Relaxed structures from a DFT study of Sb on Si's site at the perfect screw dislocation in Si (Fd-3m)

They can include metastable forms and reference structures, such as a clean host or a free molecule. Learned potentials proposed many of the starting structures, and made any amorphous part.

The defect in the dipole's cell (SbSi575, charge +1), relaxed in r2SCAN:
576
Lattice="20.3435 -18.8596 1.9249 19.8426 18.8596 -1.9245 0 0 15.3992" pbc="T T T"
Si 28.887 9.82 -0.952
Si 13.285 8.963 -0.688
Si 26.652 9.079 -0.729
Si 13.279 6.608 -0.625
Si 24.411 13.01 -0.573
Si 17.762 5.875 -0.459
Si 24.432 5.928 -0.527
Si 19.973 9.039 -0.491
Si 15.505 9.766 -0.55
Si 22.193 9.846 -0.533
Si 15.507 12.123 -0.517
Si 22.189 12.204 -0.483
Si 19.979 6.683 -0.448
Si 17.723 12.931 -0.444
Si 17.789 3.522 -0.319
Si 17.704 15.286 -0.314
Si 19.915 16.103 -0.292
Si 13.57 -0.452 0.049
Si 15.734 0.364 -0.028
Si 39.067 0.385 0.008
Si 19.855 18.455 -0.046
Si 5.598 0.442 0.08
Si 28.773 0.524 0.303
Si 24.642 -3.506 0.397
Si 13.504 -2.811 0.36
Si 5.489 2.786 0.358
Si 34.531 3.481 0.391
Si 26.863 -2.699 0.54
Si 11.319 -3.7 0.644
Si 32.321 2.633 0.561
Si 7.721 3.509 0.608
Si 11.306 -6.019 0.719
Si 7.712 5.884 0.703
Si 29.144 -6.672 0.839
Si 29.997 6.704 0.879
Si 30.015 9.057 0.935
Si 9.054 -6.681 1.045
Si 9.926 9.015 0.971
Si 9.926 6.652 1.05
Si 31.359 -5.905 1.185
Si 27.749 6.016 1.182
Si 12.161 9.758 1.192
Si 25.542 9.853 1.244
Si 31.351 -3.53 1.281
Si 27.71 3.698 1.285
Si 14.409 5.844 1.347
Si 25.544 12.217 1.303
Si 6.764 -2.663 1.379
Si 12.204 2.678 1.35
Si 16.632 6.642 1.441
Si 23.319 6.71 1.409
Si 16.627 8.997 1.391
Si 23.316 9.067 1.376
Si 18.846 9.805 1.433
Si 14.38 12.909 1.392
Si 4.545 -3.486 1.5
Si 33.583 -2.807 1.528
Si 25.538 2.793 1.545
Si 14.424 3.486 1.493
Si 21.101 5.904 1.485
Si 18.84 12.16 1.475
Si 21.057 12.967 1.465
Si 10.286 -0.549 1.602
Si 18.912 2.735 1.639
Si 21.122 3.548 1.618
Si 21.031 15.321 1.604
Si 33.475 -0.461 1.805
Si 25.491 0.433 1.846
Si 23.328 -0.384 1.92
Si 2.201 0.417 1.906
Si 12.405 0.354 1.883
Si 18.987 0.385 1.905
Si 35.7 0.36 1.905
Si 16.78 -0.431 1.955
Si 6.678 -0.338 2.027
Si 19.176 -16.123 2.188
Si 21.383 -15.304 2.204
Si 21.276 -3.54 2.209
Si 16.832 -2.783 2.187
Si 21.353 -12.949 2.333
Si 19.089 -6.699 2.339
Si 21.307 -5.894 2.349
Si 14.619 -3.586 2.291
Si 23.486 -2.725 2.256
Si 35.662 2.703 2.263
Si 4.368 3.576 2.285
Si 16.888 -12.216 2.374
Si 23.57 -12.146 2.408
Si 16.878 -9.858 2.424
Si 23.567 -9.789 2.441
Si 19.1 -9.055 2.381
Si 14.633 -5.94 2.421
Si 14.664 -13.018 2.471
Si 25.79 -6.628 2.514
Si 10.155 -2.772 2.511
Si 12.413 -9.083 2.627
Si 25.787 -8.983 2.578
Si 12.418 -6.735 2.632
Si 28.037 -3.498 2.584
Si 31.145 3.486 2.581
Si 28.027 -5.866 2.702
Si 8.816 2.868 2.654
Si 31.151 5.854 2.704
Si 28.793 0.559 2.819
Si 8.712 0.562 2.931
Si 28.885 9.844 2.912
Si 7.933 -5.863 3.038
Si 11.059 5.849 3.043
Si 32.509 -6.751 3.108
Si 28.896 2.864 3.096
Si 7.946 -3.495 3.155
Si 30.246 -2.776 3.225
Si 11.063 3.483 3.183
Si 13.284 6.634 3.231
Si 26.651 6.725 3.168
Si 13.278 8.996 3.167
Si 26.657 9.082 3.151
Si 24.43 5.935 3.334
Si 15.505 9.776 3.298
Si 22.19 9.839 3.315
Si 15.5 12.131 3.326
Si 24.408 13.001 3.266
Si 34.714 -3.594 3.444
Si 17.755 5.868 3.389
Si 19.974 6.677 3.399
Si 19.97 9.033 3.356
Si 22.187 12.196 3.364
Si 17.718 12.938 3.406
Si 36.926 -2.787 3.549
Si 3.396 -2.718 3.482
Si 15.562 2.698 3.475
Si 17.777 3.512 3.526
Si 24.437 3.581 3.466
Si 17.697 15.294 3.537
Si 22.232 2.767 3.568
Si 19.908 16.106 3.562
Si 26.76 -0.345 3.717
Si 3.245 -0.378 3.82
Si 36.877 -0.434 3.778
Si 15.605 0.356 3.83
Si 22.285 0.416 3.833
Si 39.084 0.384 3.832
Si 19.837 18.456 3.825
Si 13.38 -0.458 3.931
Si 20.097 -0.404 3.86
Si 5.41 0.437 3.898
Si 32.494 0.355 3.851
Si 22.503 -16.094 4.102
Si 18.037 -15.343 4.137
Si 17.95 -3.569 4.127
Si 20.161 -2.755 4.105
Si 30.378 -0.554 4.132
Si 24.633 -3.489 4.243
Si 13.49 -2.802 4.209
Si 5.479 2.795 4.209
Si 34.52 3.49 4.248
Si 18.012 -12.987 4.277
Si 24.69 -12.93 4.335
Si 20.232 -12.178 4.267
Si 20.222 -9.821 4.308
Si 15.755 -6.724 4.333
Si 22.438 -6.658 4.299
Si 17.974 -5.923 4.257
Si 13.538 -12.237 4.439
Si 15.759 -9.081 4.365
Si 22.445 -9.017 4.35
Si 24.66 -5.851 4.395
Si 26.852 -2.67 4.361
Si 32.3 2.678 4.398
Si 26.913 -12.15 4.506
Si 13.539 -9.884 4.503
Si 26.911 -9.795 4.519
Si 11.258 -3.523 4.459
Si 7.662 3.686 4.494
Si 11.265 -5.896 4.557
Si 7.672 6.004 4.569
Si 29.147 -6.687 4.692
Si 30.013 6.659 4.693
Si 29.14 -9.045 4.766
Si 9.93 9.024 4.822
Si 30.017 9.023 4.768
Si 9.047 -6.655 4.908
Si 9.924 6.666 4.896
Si 31.399 -6.026 5.018
Si 27.799 5.889 5.04
Si 31.411 -3.708 5.091
Si 27.8 3.514 5.137
Si 12.159 9.773 5.069
Si 25.526 9.878 5.093
Si 6.773 -2.694 5.199
Si 12.214 2.649 5.228
Si 14.409 5.832 5.194
Si 16.627 8.998 5.238
Si 23.309 9.07 5.228
Si 25.529 12.231 5.158
Si 14.385 12.9 5.247
Si 4.552 -3.502 5.338
Si 14.433 3.469 5.347
Si 21.091 5.908 5.334
Si 16.631 6.639 5.291
Si 23.308 6.713 5.261
Si 18.848 9.804 5.281
Si 18.844 12.162 5.32
Si 21.063 12.971 5.313
Si 33.597 -2.819 5.373
Si 25.57 2.786 5.385
Si 21.041 15.328 5.449
Si 8.692 0.532 5.452
Si 18.9 2.735 5.486
Si 21.107 3.553 5.466
Si 33.668 -0.459 5.677
Si 6.574 -0.371 5.731
Si 18.965 0.384 5.732
Si 25.681 0.442 5.661
Si 16.776 -0.435 5.759
Si 23.457 -0.375 5.761
Si 2.2 0.415 5.803
Si 35.831 0.359 5.763
Si 12.302 0.324 5.878
Si 19.17 -16.126 6.023
Si 21.382 -15.313 6.046
Si 16.824 -2.785 6.027
Si 14.614 -3.593 6.135
Si 21.287 -3.531 6.064
Si 23.502 -2.717 6.114
Si 35.682 2.7 6.098
Si 4.364 3.575 6.138
Si 21.357 -12.958 6.18
Si 16.886 -12.21 6.225
Si 19.101 -9.049 6.233
Si 19.093 -6.693 6.192
Si 21.313 -5.887 6.201
Si 14.664 -13.013 6.324
Si 23.576 -12.154 6.257
Si 16.879 -9.853 6.276
Si 23.566 -9.798 6.289
Si 14.631 -5.947 6.261
Si 12.406 -9.085 6.446
Si 25.793 -9.017 6.421
Si 12.408 -6.728 6.433
Si 25.785 -6.655 6.357
Si 28.005 -3.505 6.404
Si 8.824 2.755 6.361
Si 31.115 3.488 6.424
Si 28.009 -5.871 6.544
Si 10.164 -2.881 6.505
Si 30.352 -0.587 6.648
Si 31.135 5.858 6.555
Si 28.885 9.824 6.744
Si 10.268 -0.576 6.782
Si 7.914 -5.854 6.898
Si 30.253 -2.892 6.929
Si 11.043 5.845 6.886
Si 32.503 -6.732 7.005
Si 7.915 -3.49 7.035
Si 11.031 3.478 7.006
Si 26.646 6.73 6.962
Si 13.284 8.963 7.011
Si 26.653 9.079 6.97
Si 28.909 2.757 7.079
Si 13.279 6.609 7.075
Si 15.504 9.768 7.148
Si 24.41 13.011 7.128
Si 17.761 5.876 7.241
Si 24.432 5.929 7.172
Si 19.972 9.04 7.209
Si 22.192 9.847 7.168
Si 15.506 12.125 7.178
Si 22.188 12.205 7.218
Si 34.718 -3.61 7.288
Si 3.416 -2.72 7.324
Si 15.579 2.706 7.335
Si 24.437 3.574 7.299
Si 19.978 6.684 7.253
Si 17.723 12.93 7.255
Si 36.923 -2.79 7.408
Si 22.228 2.766 7.403
Si 17.788 3.522 7.382
Si 17.705 15.285 7.383
Si 19.915 16.103 7.407
Si 32.388 0.312 7.543
Si 22.284 0.414 7.636
Si 13.57 -0.452 7.749
Si 3.375 -0.376 7.678
Si 20.078 -0.404 7.686
Si 26.659 -0.374 7.705
Si 36.883 -0.439 7.671
Si 15.734 0.364 7.672
Si 39.071 0.385 7.704
Si 19.857 18.454 7.651
Si 5.599 0.442 7.779
Si 22.497 -16.092 7.957
Si 18.048 -15.337 7.98
Si 17.941 -3.564 7.973
Si 20.153 -2.754 7.951
Si 28.78 0.53 7.974
Si 18.018 -12.983 8.121
Si 20.236 -12.177 8.112
Si 22.437 -6.663 8.149
Si 17.966 -5.92 8.106
Si 24.641 -3.507 8.095
Si 13.504 -2.811 8.06
Si 5.49 2.786 8.057
Si 34.531 3.479 8.078
Si 24.693 -12.93 8.194
Si 20.225 -9.822 8.155
Si 15.753 -9.079 8.215
Si 22.445 -9.019 8.198
Si 15.746 -6.722 8.184
Si 24.659 -5.865 8.241
Si 26.861 -2.699 8.236
Si 32.317 2.64 8.175
Si 13.525 -12.225 8.285
Si 13.524 -9.861 8.349
Si 11.319 -3.7 8.344
Si 7.721 3.509 8.307
Si 26.907 -12.13 8.404
Si 26.908 -9.78 8.396
Si 11.306 -6.018 8.419
Si 7.712 5.883 8.403
Si 29.142 -6.675 8.537
Si 30.005 6.688 8.538
Si 29.144 -9.038 8.617
Si 30.018 9.044 8.62
Si 9.053 -6.678 8.745
Si 9.925 9.015 8.671
Si 9.926 6.651 8.75
Si 31.358 -5.909 8.883
Si 27.726 3.688 8.936
Si 27.757 6.009 8.874
Si 12.161 9.757 8.892
Si 25.543 9.852 8.943
Si 31.349 -3.535 8.975
Si 14.409 5.844 9.047
Si 25.544 12.217 9.003
Si 6.763 -2.662 9.08
Si 12.204 2.678 9.05
Si 16.631 6.644 9.141
Si 23.319 6.71 9.108
Si 16.626 9 9.091
Si 23.316 9.067 9.076
Si 18.846 9.806 9.134
Si 14.382 12.902 9.092
Si 4.545 -3.485 9.201
Si 33.591 -2.84 9.214
Si 25.547 2.793 9.227
Si 14.424 3.486 9.194
Si 21.101 5.904 9.185
Si 18.839 12.161 9.176
Si 21.056 12.968 9.166
Si 10.286 -0.549 9.303
Si 18.912 2.735 9.34
Si 21.123 3.548 9.318
Si 21.03 15.321 9.305
Si 33.503 -0.499 9.453
Si 25.496 0.434 9.54
Si 23.332 -0.383 9.619
Si 35.715 0.348 9.602
Si 2.202 0.417 9.605
Si 12.405 0.354 9.583
Si 18.987 0.385 9.605
Si 16.781 -0.431 9.655
Si 6.677 -0.338 9.727
Si 19.176 -16.123 9.868
Si 21.383 -15.304 9.896
Si 21.277 -3.54 9.909
Si 16.831 -2.784 9.886
Si 35.697 2.697 9.923
Si 21.353 -12.949 10.03
Si 19.089 -6.699 10.038
Si 21.307 -5.894 10.049
Si 14.619 -3.587 9.99
Si 23.487 -2.725 9.955
Si 4.366 3.576 9.983
Si 16.888 -12.216 10.069
Si 23.57 -12.147 10.107
Si 16.877 -9.858 10.122
Si 23.566 -9.79 10.139
Si 19.1 -9.055 10.08
Si 14.632 -5.942 10.119
Si 31.066 3.528 10.126
Si 14.664 -13.019 10.157
Si 25.786 -6.633 10.213
Si 10.154 -2.772 10.212
Si 12.413 -9.086 10.321
Si 25.785 -8.986 10.277
Si 12.417 -6.738 10.33
Si 28.028 -3.51 10.279
Si 28.023 -5.875 10.401
Si 8.815 2.868 10.355
Si 31.147 5.877 10.387
Si 28.802 0.554 10.491
Si 8.711 0.563 10.631
Si 28.889 9.835 10.602
Si 7.933 -5.864 10.737
Si 11.059 5.849 10.744
Si 32.508 -6.752 10.808
Si 28.869 2.859 10.775
Si 26.66 9.078 10.847
Si 7.946 -3.495 10.855
Si 30.235 -2.802 10.924
Si 11.062 3.483 10.883
Si 13.283 6.634 10.931
Si 26.655 6.72 10.859
Si 13.277 8.995 10.867
Si 24.434 5.933 11.031
Si 15.504 9.776 11
Si 22.19 9.839 11.015
Si 15.499 12.132 11.031
Si 24.408 13 10.966
Si 34.719 -3.603 11.143
Si 17.755 5.868 11.088
Si 19.974 6.677 11.098
Si 19.97 9.033 11.056
Si 22.187 12.196 11.064
Si 17.717 12.938 11.108
Si 36.929 -2.793 11.249
Si 3.396 -2.718 11.183
Si 15.563 2.698 11.175
Si 17.778 3.512 11.227
Si 24.449 3.579 11.156
Si 17.696 15.293 11.24
Si 22.24 2.767 11.264
Si 19.907 16.107 11.263
Si 26.768 -0.343 11.411
Si 3.244 -0.378 11.52
Si 36.886 -0.44 11.478
Si 32.51 0.148 11.524
Si 15.605 0.356 11.53
Si 22.289 0.417 11.532
Si 39.09 0.383 11.531
Si 19.836 18.456 11.529
Si 13.38 -0.459 11.631
Si 20.1 -0.402 11.559
Si 5.409 0.437 11.599
Si 22.501 -16.094 11.798
Si 18.063 -15.339 11.826
Si 17.951 -3.568 11.826
Si 20.162 -2.754 11.805
Si 30.342 -0.586 11.838
Si 24.634 -3.487 11.942
Si 13.49 -2.803 11.908
Si 5.476 2.795 11.909
Si 34.699 3.55 11.936
Si 18.016 -12.982 11.971
Si 24.69 -12.931 12.034
Si 20.236 -12.176 11.965
Si 20.225 -9.818 12.007
Si 22.447 -9.015 12.05
Si 15.756 -6.723 12.032
Si 22.439 -6.656 11.998
Si 17.974 -5.922 11.957
Si 13.543 -12.238 12.126
Si 15.76 -9.08 12.063
Si 24.662 -5.85 12.094
Si 26.855 -2.669 12.059
Si 26.913 -12.15 12.206
Si 13.539 -9.883 12.2
Si 26.911 -9.796 12.219
Si 11.258 -3.525 12.158
Sb 32.286 2.67 12.153
Si 7.66 3.685 12.194
Si 11.266 -5.899 12.255
Si 7.671 6.004 12.269
Si 29.146 -6.689 12.393
Si 30.006 6.659 12.389
Si 29.14 -9.047 12.466
Si 9.93 9.024 12.523
Si 30.018 9.024 12.465
Si 9.05 -6.662 12.604
Si 9.923 6.666 12.596
Si 31.399 -6.031 12.72
Si 27.794 5.891 12.74
Si 31.411 -3.712 12.796
Si 27.802 3.518 12.835
Si 12.159 9.772 12.77
Si 25.528 9.875 12.791
Si 6.773 -2.695 12.899
Si 12.214 2.649 12.928
Si 14.409 5.831 12.894
Si 16.627 8.998 12.939
Si 23.311 9.068 12.926
Si 25.53 12.229 12.856
Si 4.552 -3.503 13.038
Si 14.433 3.469 13.046
Si 21.094 5.907 13.033
Si 16.631 6.639 12.99
Si 23.311 6.711 12.959
Si 18.848 9.804 12.981
Si 18.844 12.161 13.021
Si 14.385 12.9 12.956
Si 21.063 12.971 13.013
Si 33.606 -2.846 13.083
Si 25.572 2.784 13.081
Si 21.041 15.328 13.15
Si 8.692 0.532 13.152
Si 18.904 2.736 13.185
Si 21.114 3.553 13.164
Si 33.684 -0.492 13.41
Si 6.573 -0.371 13.432
Si 18.967 0.385 13.431
Si 25.688 0.44 13.359
Si 16.777 -0.434 13.458
Si 23.462 -0.373 13.46
Si 2.2 0.415 13.505
Si 35.839 0.354 13.46
Si 12.301 0.324 13.577
Si 19.177 -16.127 13.722
Si 21.387 -15.313 13.746
Si 16.824 -2.784 13.726
Si 14.614 -3.593 13.834
Si 21.289 -3.528 13.763
Si 23.505 -2.715 13.814
Si 35.715 2.693 13.83
Si 4.363 3.575 13.84
Si 21.358 -12.957 13.88
Si 16.907 -12.191 13.924
Si 19.109 -9.041 13.933
Si 19.097 -6.687 13.892
Si 21.316 -5.883 13.901
Si 14.681 -12.97 14.022
Si 23.577 -12.153 13.957
Si 16.888 -9.837 13.976
Si 23.567 -9.797 13.989
Si 14.632 -5.947 13.96
Si 12.407 -9.087 14.145
Si 25.794 -9.016 14.121
Si 12.408 -6.729 14.132
Si 25.786 -6.653 14.057
Si 28.006 -3.503 14.105
Si 8.823 2.754 14.061
Si 28.011 -5.87 14.245
Si 10.164 -2.882 14.204
Si 31.123 5.927 14.284
Si 30.348 -0.58 14.362
Si 31.013 3.583 14.355
Si 10.268 -0.577 14.481
Si 7.916 -5.859 14.595
Si 30.255 -2.89 14.634
Si 11.042 5.845 14.586
Si 32.504 -6.733 14.708
Si 7.916 -3.494 14.734
Si 11.03 3.477 14.705
Si 26.644 6.731 14.665
Si 28.838 2.756 14.82
Si 34.716 -3.609 15.011
Si 3.415 -2.72 15.024
Si 15.58 2.706 15.033
Si 24.444 3.573 15.002
Si 36.922 -2.788 15.111
Si 22.233 2.766 15.104
Si 32.386 0.316 15.255
Si 22.286 0.414 15.335
Si 3.374 -0.377 15.378
Si 20.079 -0.403 15.385
Si 26.655 -0.375 15.41
Si 36.878 -0.437 15.381
Si 22.495 -16.091 15.661
Si 18.073 -15.337 15.69
Si 17.942 -3.562 15.673
Si 20.154 -2.752 15.65
Si 18.021 -12.982 15.825
Si 20.239 -12.176 15.813
Si 22.438 -6.662 15.849
Si 17.968 -5.918 15.806
Si 24.692 -12.929 15.894
Si 20.227 -9.821 15.856
Si 15.757 -9.075 15.917
Si 22.448 -9.018 15.898
Si 15.748 -6.719 15.884
Si 24.661 -5.864 15.942
Si 13.535 -12.218 15.998
Si 26.907 -12.129 16.104
Si 13.527 -9.853 16.05
Si 26.909 -9.778 16.096
Si 29.145 -9.036 16.317
